Relaxed structures from a DFT study of these cases:
- a Ga vacancy near the interface of amorphous Al2O3 on amorphous InGa3Zn2O8
- a Ga vacancy with added 2 H near the interface of amorphous Al2O3 on amorphous InGa3Zn2O8

They can include metastable forms and reference structures, such as a clean host or a free molecule. Learned potentials proposed many of the starting structures, and made any amorphous part.

A periodic cell (Al52Ga29H2In10O158Zn20, charge +2, net moment 1 μB), relaxed in HSE06:
271
Lattice="11 0 0 0 11 0 0 0 25.3497" pbc="T T T"
Ga 8.38 3.883 0.157
O 7.838 9.376 0.205
O 0.289 9.889 0.242
In 2.571 3.906 0.399
Zn 7.463 0.327 0.668
Zn 3.612 0.658 0.682
O 5.612 7.199 0.667
Ga 9.578 9.093 0.864
Ga 5.572 5.265 1.005
Ga 3.486 7.341 1.006
O 8.942 5.442 1.083
O 3.711 5.468 1.138
O 5.819 3.226 1.216
In 10.968 6.188 1.181
O 1.534 7.701 1.162
O 9.061 2.78 1.488
Zn 0.008 2.87 1.569
O 0.394 0.98 1.687
O 3.009 2.3 1.683
Zn 1.456 9.659 1.85
O 3.31 10.082 1.756
O 8.967 10.529 2.101
O 6.288 0.421 2.247
O 0.725 4.489 2.304
O 9.847 7.792 2.255
Zn 8.255 6.395 2.65
Ga 6.04 2.171 2.662
O 3.945 7.776 2.831
O 5.974 5.567 2.872
Ga 10.299 0.375 3.031
Zn 8.81 3.595 3.142
O 7.268 7.951 3.199
In 7.271 9.977 3.407
Ga 2.838 2.021 3.466
O 0.361 9.831 3.541
Ga 3.851 9.827 3.478
Ga 5.613 7.335 3.562
O 4.647 2.628 3.912
O 0.884 6.753 3.904
Ga 10.64 8.093 3.902
O 7.298 2.575 3.962
Zn 4.719 4.671 3.976
Ga 1.173 4.844 4.042
O 8.849 5.194 4.124
O 2.926 0.352 4.152
O 9.955 1.784 4.202
Zn 2.735 7.13 4.33
O 5.423 9.573 4.383
O 1.691 2.926 4.551
O 3.002 5.201 4.644
O 8.518 10.659 4.935
Zn 1.582 10.339 5.049
O 2.934 8.894 5.081
Ga 8.258 1.493 5.161
O 5.133 7.126 5.393
Ga 5.446 2.529 5.618
O 9.932 8.03 5.578
Zn 10.81 2.754 5.701
O 5.943 4.331 5.782
O 0.382 4.672 5.76
In 7.979 4.757 5.913
O 6.582 1.177 6.082
Ga 4.565 8.797 6.068
O 8.781 2.793 6.467
In 2.35 3.926 6.471
Zn 10.599 6.325 6.486
In 8.969 9.534 6.638
O 0.493 10.362 6.59
O 4.011 2.541 6.773
Zn 4.874 5.789 6.778
O 4.5 10.419 7.022
O 0.962 2.42 7.35
O 6.977 9.155 7.26
O 8.943 5.778 7.369
Ga 6.266 10.86 7.381
O 1.075 7.118 7.466
Zn 1.558 0.565 7.691
O 3.324 5.173 7.73
Ga 0.73 8.843 7.657
O 8.691 0.217 8.03
O 4.14 8.061 7.98
O 5.939 6.008 8.393
Ga 4.401 1.983 8.457
In 8.057 2.186 8.453
O 10.012 8.967 8.465
Zn 2.623 6.744 8.61
O 6.086 1.247 8.679
Ga 3.814 9.824 8.733
O 1.947 9.616 8.761
O 3.132 0.788 8.924
In 6.178 7.98 8.927
Ga 0.344 2.663 9.086
Zn 8.838 5.065 9.133
O 7.254 3.868 9.356
O 9.679 3.218 9.466
Ga 5.66 4.663 9.539
O 0.175 0.829 9.575
O 5.451 9.812 9.687
Ga 9.555 10.885 9.687
O 4.422 3.292 9.802
O 1.529 3.852 9.827
Ga 9.515 7.967 9.908
O 7.772 7.53 10.177
Zn 1.765 10.93 10.311
O 9.989 6.241 10.374
O 8.235 0.999 10.533
Zn 6.301 0.337 10.579
O 1.994 6.844 10.585
Ga 2.89 3.101 10.809
O 9.922 9.5 10.982
O 5.246 6.924 11.104
In 0.683 5.313 11.195
O 2.944 9.701 11.218
O 5.257 5.63 11.263
O 2.274 1.517 11.467
In 9.142 2.581 11.651
Zn 8.332 6.372 11.772
Ga 2.215 8.172 11.84
O 5.276 1.03 12.09
O 10.915 3.535 12.108
O 8.234 4.526 12.134
Zn 3.639 0.071 12.431
O 2.988 4.111 12.366
H 4.381 7.559 12.472
O 10.255 0.966 12.831
Ga 10.013 9.226 12.831
Ga 1.026 1.392 12.863
O 3.599 7.615 13.047
O 8.579 7.929 12.982
O 0.691 8.318 13.003
H 2.477 3.589 13.054
Zn 4.552 4.796 13.224
O 0.557 5.673 13.291
Ga 6.157 1.886 13.426
O 1.994 10.958 13.523
O 8.025 2.135 13.581
O 6.058 3.73 13.593
Al 7.864 4.109 13.807
Al 0.133 4.063 13.887
O 6.716 10.253 13.93
O 1.407 2.773 13.968
Ga 7.319 8.589 14.143
Al 0.712 7.065 14.305
O 9.705 10.005 14.477
Ga 9.419 0.961 14.608
O 9.508 4.038 14.615
O 7.541 5.677 14.728
O 4.314 5.764 14.915
Al 3.836 7.585 14.904
O 5.869 7.677 15.029
O 5.537 1.483 15.158
O 2.175 6.828 15.197
O 3.488 9.36 15.165
Al 2.119 10.496 15.188
O 10.365 7.313 15.407
Al 6.487 0.014 15.479
O 3.271 3.49 15.569
Al 5.955 5.838 15.614
Al 8.813 6.476 15.747
O 10.582 1.941 15.819
Al 1.597 2.581 15.788
O 0.842 4.332 15.751
Al 2.594 5.141 15.779
O 8.228 8.275 15.93
O 8.126 0.436 15.987
O 2.37 1.006 16.032
Al 10.062 9.042 16.007
O 0.771 9.681 16.028
Al 4.782 2.815 16.16
Al 9.857 3.559 16.381
O 5.888 4.199 16.458
O 5.812 9.828 16.568
Al 6.61 8.233 16.819
Al 4.154 9.406 16.829
O 9.05 5.189 16.933
O 8.168 2.897 16.996
O 4.159 7.658 16.976
O 6.8 6.426 17.154
Al 7.388 4.431 17.387
O 2.655 5.348 17.532
Al 8.069 1.255 17.56
O 2.961 10.262 17.639
O 4.428 2.008 17.658
O 1.65 2.619 17.749
Al 1.243 9.677 17.765
Al 2.803 1.098 17.902
O 10.261 9.159 18.017
Al 2.949 6.99 18.111
O 10.443 3.509 18.169
O 1.506 8.003 18.205
Al 1.33 4.374 18.335
O 6.639 0.623 18.352
O 9.506 0.884 18.491
Al 0.058 1.855 18.534
O 6.992 8.54 18.507
O 0.994 0.252 18.57
O 0.252 5.76 18.555
Al 9.601 5.083 18.932
Al 10.88 7.453 18.938
Al 7.383 6.832 18.975
O 9.131 6.892 19.042
O 7.613 4.835 19.089
Al 5.256 1.569 19.198
Al 9.607 10.31 19.315
O 4.769 9.38 19.528
Al 6.488 10.021 19.518
O 3.501 0.979 19.648
O 3.578 6.805 19.724
O 2.023 4.282 20.043
O 6.089 2.918 20.126
O 6.066 6.461 20.108
O 0.611 1.936 20.238
O 8.134 10.206 20.212
Al 1.12 0.186 20.464
Al 6.238 4.708 20.541
O 5.787 0.466 20.624
O 9.908 4.722 20.649
Al 4.99 7.869 20.554
O 2.225 9.773 20.569
Al 3.901 10.507 20.643
O 0.308 7.512 20.65
O 10.596 10.317 20.738
Al 3.071 5.527 20.812
Al 1.45 3.066 21.224
O 6.384 8.782 21.334
O 4.479 4.602 21.381
Al 6.686 1.813 21.477
Al 0.173 5.84 21.526
Al 1.843 8.183 21.506
O 3.722 8.229 21.834
O 8.361 2.368 21.935
O 1.93 6.293 21.903
Al 7.763 9.654 21.858
O 7.295 4.887 22.024
Al 8.979 4.227 22.107
O 2.796 2.457 22.243
O 1.117 0.424 22.261
O 0.566 4.037 22.359
O 4.022 10.952 22.464
Al 4.243 3.385 22.648
Al 10.75 10.19 22.564
O 9.888 6.034 22.743
O 9.214 9.072 22.687
O 7.226 0.148 22.821
O 5.722 2.441 22.837
Al 2.591 0.83 23.029
O 0.936 8.84 23.012
O 5.12 6.437 23.35
Al 8.578 1.428 23.446
Al 6.667 5.768 23.435
Al 9.347 7.481 23.505
Al 4.292 7.929 23.451
Al 5.488 10.85 23.49
O 10.053 0.491 23.845
O 9.37 3.724 23.885
Al 0.135 3.963 24.026
O 7.671 7.133 23.983
O 5.506 9.158 24.034
O 4.131 3.477 24.409
O 2.995 8.035 24.635
O 2.199 0.524 24.682
O 7.592 1.949 24.839
Al 5.781 2.618 24.767
O 6.7 4.594 24.817
Al 1.159 8.389 24.754
O 5.23 0.856 24.926
O 10.358 7.707 24.946
O 0.637 2.582 25.005
O 0.994 5.142 24.994
Al 6.651 8.199 25.003
Al 0.48 0.739 25.173

A periodic cell (Al52Ga29H2In10O158Zn20, charge +2, net moment 1 μB), relaxed in HSE06:
271
Lattice="11 0 0 0 11 0 0 0 25.3497" pbc="T T T"
Ga 8.38 3.884 0.158
O 7.837 9.376 0.207
O 0.288 9.89 0.244
In 2.57 3.906 0.401
Zn 7.458 0.326 0.668
Zn 3.612 0.659 0.684
O 5.611 7.199 0.669
Ga 9.577 9.094 0.866
Ga 5.571 5.265 1.007
Ga 3.485 7.341 1.008
O 8.942 5.443 1.086
O 3.71 5.468 1.14
O 5.819 3.227 1.218
In 10.967 6.188 1.183
O 1.533 7.702 1.164
O 9.061 2.781 1.49
Zn 0.007 2.87 1.571
O 0.394 0.981 1.689
O 3.009 2.301 1.685
O 3.31 10.082 1.758
Zn 1.456 9.66 1.851
O 8.966 10.529 2.103
O 6.287 0.421 2.249
O 0.724 4.489 2.306
O 9.847 7.793 2.257
Ga 6.04 2.172 2.664
Zn 8.255 6.396 2.653
O 3.945 7.776 2.833
O 5.974 5.568 2.874
Ga 10.298 0.375 3.032
Zn 8.81 3.597 3.143
O 7.268 7.952 3.202
In 7.271 9.979 3.409
Ga 2.838 2.022 3.467
O 0.361 9.832 3.542
Ga 3.851 9.828 3.479
Ga 5.612 7.336 3.564
O 4.647 2.63 3.914
O 0.884 6.753 3.906
Ga 10.64 8.094 3.904
O 7.298 2.576 3.963
Zn 4.718 4.672 3.977
Ga 1.173 4.845 4.043
O 8.849 5.195 4.127
O 2.927 0.353 4.154
O 9.955 1.785 4.204
Zn 2.735 7.131 4.332
O 5.423 9.574 4.386
O 1.692 2.927 4.553
O 3.002 5.202 4.646
O 8.517 10.66 4.938
O 2.934 8.895 5.083
Zn 1.583 10.34 5.051
Ga 8.258 1.494 5.162
O 5.133 7.127 5.395
Ga 5.446 2.53 5.62
O 9.933 8.032 5.58
Zn 10.809 2.755 5.703
O 5.943 4.332 5.784
O 0.382 4.673 5.762
In 7.979 4.758 5.915
O 6.582 1.178 6.084
Ga 4.564 8.797 6.07
O 8.782 2.794 6.469
In 2.349 3.927 6.473
Zn 10.6 6.326 6.487
In 8.97 9.536 6.64
O 0.495 10.364 6.593
O 4.011 2.542 6.775
Zn 4.874 5.789 6.779
O 4.499 10.42 7.025
O 6.978 9.157 7.264
O 0.962 2.421 7.352
O 8.944 5.779 7.371
Ga 6.264 10.862 7.381
O 1.077 7.119 7.467
Zn 1.559 0.566 7.693
O 3.323 5.172 7.732
Ga 0.731 8.844 7.659
O 8.694 0.218 8.033
O 4.139 8.062 7.982
O 5.936 6.009 8.396
Ga 4.402 1.984 8.459
In 8.057 2.186 8.454
O 10.013 8.967 8.466
Zn 2.624 6.745 8.613
O 6.087 1.247 8.681
Ga 3.814 9.825 8.736
O 1.947 9.617 8.764
O 3.132 0.79 8.926
In 6.178 7.981 8.929
Ga 0.344 2.663 9.089
Zn 8.839 5.066 9.135
O 7.255 3.87 9.355
O 9.679 3.218 9.469
Ga 5.661 4.664 9.541
O 0.175 0.83 9.579
O 5.45 9.811 9.692
Ga 9.555 10.886 9.689
O 4.423 3.293 9.806
O 1.53 3.851 9.83
Ga 9.517 7.967 9.909
O 7.774 7.527 10.175
Zn 1.765 10.93 10.313
O 9.992 6.241 10.376
O 8.234 1 10.535
Zn 6.301 0.337 10.582
O 1.997 6.842 10.588
Ga 2.89 3.099 10.811
O 9.922 9.5 10.983
O 5.25 6.929 11.108
In 0.684 5.312 11.198
O 2.944 9.701 11.22
O 5.261 5.635 11.266
O 2.274 1.516 11.47
In 9.142 2.582 11.653
Zn 8.333 6.373 11.774
Ga 2.217 8.171 11.842
O 5.275 1.032 12.091
O 10.915 3.534 12.11
O 8.235 4.526 12.136
Zn 3.639 0.071 12.433
O 2.988 4.111 12.368
H 4.385 7.568 12.475
O 10.254 0.966 12.833
Ga 10.013 9.226 12.833
Ga 1.025 1.392 12.866
O 3.601 7.617 13.05
O 8.579 7.93 12.983
O 0.692 8.317 13.005
H 2.478 3.589 13.056
Zn 4.551 4.8 13.224
O 0.557 5.673 13.293
Ga 6.156 1.889 13.427
O 1.993 10.958 13.525
O 8.023 2.136 13.583
O 6.057 3.733 13.593
Al 7.863 4.11 13.808
Al 0.133 4.063 13.89
O 6.715 10.253 13.931
O 1.408 2.773 13.97
Ga 7.318 8.589 14.143
Al 0.711 7.065 14.307
O 9.705 10.006 14.479
Ga 9.418 0.961 14.61
O 9.508 4.039 14.617
O 7.541 5.677 14.729
O 4.313 5.764 14.918
Al 3.836 7.586 14.907
O 5.868 7.677 15.031
O 5.536 1.484 15.159
O 2.175 6.829 15.199
O 3.488 9.36 15.168
Al 2.118 10.496 15.19
O 10.364 7.314 15.409
Al 6.486 0.015 15.479
O 3.271 3.49 15.572
Al 5.954 5.838 15.616
Al 8.812 6.476 15.749
O 10.581 1.942 15.82
Al 1.597 2.582 15.79
O 0.842 4.333 15.752
Al 2.594 5.141 15.781
O 8.228 8.275 15.931
O 8.125 0.436 15.988
O 2.369 1.007 16.034
Al 10.061 9.043 16.009
O 0.771 9.682 16.03
Al 4.781 2.816 16.162
Al 9.856 3.559 16.383
O 5.888 4.199 16.459
O 5.812 9.829 16.569
Al 6.61 8.234 16.82
Al 4.154 9.407 16.832
O 9.049 5.189 16.934
O 8.167 2.897 16.998
O 4.158 7.658 16.978
O 6.8 6.426 17.156
Al 7.388 4.431 17.389
O 2.655 5.348 17.534
Al 8.069 1.255 17.561
O 2.96 10.263 17.641
O 4.428 2.009 17.66
O 1.649 2.62 17.751
Al 1.242 9.677 17.767
Al 2.803 1.098 17.904
O 10.261 9.16 18.018
Al 2.948 6.991 18.113
O 10.442 3.51 18.17
O 1.506 8.003 18.206
Al 1.329 4.374 18.337
O 6.639 0.624 18.354
O 9.506 0.884 18.492
Al 0.057 1.856 18.536
O 6.991 8.541 18.508
O 0.993 0.253 18.571
O 0.251 5.76 18.557
Al 9.6 5.084 18.934
Al 10.879 7.453 18.939
Al 7.382 6.833 18.977
O 9.13 6.892 19.044
O 7.613 4.835 19.09
Al 5.255 1.569 19.199
Al 9.607 10.311 19.317
O 4.768 9.38 19.529
Al 6.487 10.021 19.52
O 3.5 0.98 19.649
O 3.577 6.806 19.726
O 2.022 4.282 20.045
O 6.088 2.918 20.127
O 6.066 6.461 20.109
O 0.61 1.936 20.24
O 8.133 10.207 20.213
Al 1.119 0.187 20.466
Al 6.237 4.708 20.543
O 5.787 0.466 20.626
Al 4.989 7.869 20.556
O 2.224 9.774 20.57
Al 3.9 10.507 20.644
O 9.908 4.722 20.651
O 0.307 7.512 20.652
O 10.595 10.318 20.739
Al 3.071 5.527 20.813
Al 1.449 3.067 21.226
O 6.383 8.782 21.335
O 4.478 4.603 21.382
Al 6.686 1.814 21.478
Al 0.172 5.84 21.527
Al 1.842 8.183 21.507
O 3.721 8.23 21.836
O 8.361 2.369 21.937
O 1.929 6.293 21.904
Al 7.762 9.654 21.86
O 7.294 4.888 22.025
Al 8.979 4.227 22.109
O 2.796 2.458 22.244
O 1.116 0.424 22.262
O 0.565 4.037 22.361
O 4.021 10.953 22.466
Al 4.242 3.385 22.65
Al 10.749 10.19 22.565
O 9.888 6.034 22.744
O 9.213 9.072 22.689
O 7.225 0.148 22.823
O 5.721 2.441 22.839
Al 2.591 0.831 23.031
O 0.936 8.841 23.014
Al 8.577 1.427 23.448
Al 6.666 5.769 23.437
O 5.119 6.438 23.351
Al 9.346 7.481 23.507
Al 4.291 7.93 23.453
Al 5.487 10.85 23.491
O 10.052 0.492 23.846
O 9.369 3.726 23.887
Al 0.135 3.964 24.028
O 7.671 7.134 23.984
O 5.505 9.158 24.036
O 4.131 3.478 24.41
O 2.994 8.035 24.636
O 2.199 0.524 24.684
O 7.591 1.95 24.841
Al 5.781 2.619 24.768
O 6.7 4.595 24.819
Al 1.159 8.389 24.756
O 5.231 0.856 24.928
O 10.357 7.708 24.948
O 0.636 2.582 25.006
O 0.994 5.142 24.995
Al 6.65 8.199 25.004
Al 0.479 0.739 25.175

A periodic cell (Al52Ga29H2In10O158Zn20, charge +1), relaxed in HSE06:
271
Lattice="11 0 0 0 11 0 0 0 25.3497" pbc="T T T"
Ga 8.395 3.884 0.163
O 7.857 9.365 0.222
O 0.311 9.883 0.256
In 2.584 3.898 0.405
Zn 7.491 0.327 0.672
Zn 3.628 0.635 0.695
O 5.635 7.181 0.686
Ga 9.6 9.08 0.879
Ga 5.581 5.25 1.03
Ga 3.497 7.333 1.03
O 8.952 5.45 1.063
O 3.722 5.459 1.136
O 5.832 3.21 1.231
In 10.973 6.181 1.167
O 1.542 7.686 1.166
O 9.075 2.774 1.484
Zn 0.02 2.872 1.573
O 0.404 0.983 1.701
O 3.023 2.289 1.682
O 3.336 10.05 1.762
Zn 1.481 9.633 1.869
O 8.998 10.518 2.11
O 6.306 0.403 2.233
O 0.735 4.499 2.297
O 9.87 7.777 2.264
Ga 6.035 2.146 2.68
Zn 8.268 6.346 2.664
O 5.982 5.545 2.893
O 3.96 7.753 2.852
Ga 10.326 0.36 3.055
Zn 8.828 3.482 3.192
O 7.296 7.915 3.214
In 7.3 9.953 3.385
Ga 2.843 2.014 3.469
Ga 3.876 9.791 3.497
Ga 5.63 7.319 3.585
O 0.388 9.819 3.552
O 4.651 2.601 3.935
Ga 10.654 8.089 3.918
O 7.291 2.506 3.994
Zn 4.753 4.649 4.037
Ga 1.183 4.86 4.035
O 0.923 6.775 3.951
O 2.952 0.339 4.13
O 8.844 5.124 4.113
O 9.924 1.759 4.218
Zn 2.786 7.129 4.435
O 5.473 9.548 4.365
O 1.675 2.916 4.532
O 3.007 5.182 4.636
O 8.507 10.607 4.96
O 3.028 8.903 5.118
Zn 1.648 10.309 5.065
Ga 8.22 1.426 5.23
O 5.142 7.1 5.413
O 9.892 8.009 5.572
Ga 5.427 2.468 5.66
Zn 10.802 2.742 5.693
O 0.365 4.668 5.738
O 5.931 4.287 5.8
In 7.965 4.715 5.904
Ga 4.743 8.83 6.116
O 6.566 1.144 6.175
O 8.778 2.754 6.496
In 2.328 3.94 6.462
Zn 10.595 6.314 6.492
In 8.754 9.376 6.635
O 0.51 10.419 6.551
O 3.971 2.562 6.785
Zn 4.883 5.77 6.832
O 4.49 10.469 7.029
O 6.762 9.048 7.184
O 0.949 2.437 7.341
O 8.926 5.757 7.34
O 1.021 7.181 7.465
Zn 1.595 0.597 7.643
Ga 0.665 8.908 7.625
Ga 6.261 10.837 7.599
O 3.251 5.236 7.686
O 8.421 0.118 8.064
O 4.097 8.093 8.056
O 5.921 5.971 8.436
O 9.936 9.01 8.439
Ga 4.362 2.083 8.497
In 8.012 2.208 8.476
Zn 2.579 6.791 8.615
O 6.039 1.377 8.742
O 1.895 9.675 8.732
Ga 3.767 9.878 8.7
O 3.107 0.847 8.931
Ga 0.326 2.655 9.079
Zn 8.814 5.072 9.119
In 5.999 7.918 9.136
O 9.664 3.212 9.45
O 0.092 0.818 9.538
O 7.266 3.884 9.458
O 5.508 9.956 9.553
Ga 5.702 4.738 9.728
Ga 9.48 10.853 9.658
O 4.387 3.391 9.839
O 1.493 3.862 9.824
Ga 9.511 7.955 9.895
O 7.764 7.569 10.153
O 9.966 6.228 10.299
Zn 1.707 10.959 10.286
O 8.223 1.014 10.538
Zn 6.282 0.429 10.605
O 1.895 6.879 10.556
Ga 2.857 3.155 10.832
O 5.101 7.091 11.032
O 9.908 9.488 10.969
In 0.62 5.333 11.181
O 2.927 9.729 11.169
O 2.241 1.546 11.446
O 5.615 5.769 11.366
In 9.136 2.604 11.636
Zn 8.053 6.366 11.703
Ga 2.22 8.18 11.807
O 5.245 1.069 12.109
O 10.934 3.525 12.104
O 8.284 4.536 12.152
H 4.347 7.455 12.229
Zn 3.606 0.097 12.392
O 3.046 4.163 12.373
O 10.241 1.004 12.832
Ga 1.008 1.435 12.849
Ga 9.982 9.174 12.812
O 3.625 7.603 12.95
Zn 4.691 4.969 13.021
O 8.533 7.905 12.96
O 0.687 8.322 12.994
H 2.583 3.661 13.091
O 0.552 5.673 13.288
Ga 6.135 1.935 13.434
O 1.972 10.981 13.497
O 8.009 2.141 13.587
O 6.064 3.77 13.603
Al 7.881 4.111 13.808
Al 0.141 4.066 13.88
O 6.71 10.26 13.915
O 1.414 2.784 13.982
Ga 7.297 8.591 14.119
Al 0.715 7.069 14.291
O 9.697 9.999 14.447
Ga 9.418 0.969 14.591
O 9.523 4.024 14.618
O 7.549 5.671 14.734
Al 3.845 7.569 14.773
O 4.32 5.753 14.856
O 5.856 7.673 15.004
O 3.458 9.333 15.113
O 5.541 1.494 15.163
O 2.191 6.832 15.168
Al 2.097 10.497 15.151
O 10.363 7.32 15.396
Al 6.494 0.022 15.46
O 3.268 3.484 15.596
Al 5.946 5.819 15.586
Al 8.804 6.49 15.749
O 10.584 1.929 15.834
Al 1.607 2.58 15.791
O 0.847 4.334 15.775
Al 2.622 5.147 15.757
O 8.211 8.28 15.921
O 8.135 0.432 15.979
O 2.373 0.991 16.025
Al 10.047 9.048 15.98
O 0.761 9.688 16.016
Al 4.783 2.82 16.161
Al 9.878 3.564 16.377
O 5.885 4.201 16.464
O 5.797 9.839 16.541
Al 6.562 8.221 16.798
Al 4.139 9.395 16.755
O 9.064 5.195 16.929
O 8.176 2.904 16.994
O 4.218 7.668 17
O 6.808 6.419 17.137
Al 7.396 4.442 17.373
Al 8.09 1.26 17.545
O 2.674 5.365 17.518
O 2.981 10.244 17.628
O 4.436 2.003 17.659
Al 1.251 9.671 17.748
O 1.662 2.609 17.75
Al 2.816 1.082 17.894
O 10.274 9.156 18.018
Al 2.986 7.003 18.109
O 10.452 3.506 18.17
O 1.525 8 18.19
O 6.654 0.626 18.338
Al 1.345 4.379 18.309
O 9.511 0.875 18.499
Al 0.07 1.85 18.527
O 6.984 8.546 18.48
O 1.012 0.243 18.566
O 0.261 5.758 18.553
Al 9.607 5.085 18.923
Al 10.894 7.454 18.925
Al 7.389 6.841 18.953
O 9.139 6.897 19.033
O 7.624 4.838 19.079
Al 5.264 1.576 19.197
Al 9.609 10.296 19.318
Al 6.5 10.054 19.453
O 3.519 0.968 19.646
O 4.811 9.38 19.583
O 3.587 6.813 19.734
O 2.034 4.278 20.029
O 6.099 2.926 20.121
O 6.079 6.462 20.093
O 0.624 1.927 20.234
O 8.126 10.155 20.204
Al 1.129 0.178 20.462
Al 6.254 4.716 20.535
O 5.821 0.476 20.616
O 9.911 4.726 20.644
O 0.321 7.515 20.641
Al 5.018 7.866 20.593
O 2.239 9.768 20.572
O 10.597 10.322 20.741
Al 3.913 10.504 20.652
Al 3.078 5.524 20.803
Al 1.462 3.065 21.213
O 4.488 4.605 21.378
O 6.391 8.707 21.448
Al 6.696 1.825 21.475
Al 0.176 5.842 21.514
Al 1.857 8.175 21.508
O 8.374 2.361 21.939
O 1.931 6.28 21.897
O 3.724 8.216 21.856
Al 7.761 9.627 21.863
O 7.305 4.887 22.026
Al 8.993 4.23 22.111
O 2.808 2.457 22.239
O 1.133 0.416 22.261
O 0.564 4.022 22.35
O 4.041 10.952 22.466
Al 4.255 3.388 22.649
Al 10.761 10.184 22.567
O 9.897 6.037 22.736
O 9.226 9.067 22.689
O 7.237 0.131 22.828
O 5.736 2.448 22.836
Al 2.606 0.829 23.032
O 0.95 8.835 23.016
Al 8.582 1.404 23.444
Al 6.677 5.76 23.447
O 5.126 6.421 23.367
Al 9.354 7.478 23.51
Al 4.309 7.92 23.469
Al 5.503 10.833 23.502
O 10.065 0.48 23.849
O 9.381 3.734 23.888
Al 0.148 3.949 24.023
O 7.684 7.121 24
O 5.506 9.152 24.078
O 4.141 3.471 24.409
O 3.008 8.025 24.65
O 2.213 0.518 24.685
O 7.606 1.937 24.837
Al 5.793 2.616 24.773
O 6.707 4.575 24.823
Al 1.178 8.385 24.761
O 5.235 0.856 24.922
O 10.373 7.706 24.946
O 0.644 2.571 25.006
O 1.009 5.129 24.985
Al 6.666 8.188 25.024
Al 0.496 0.73 25.188
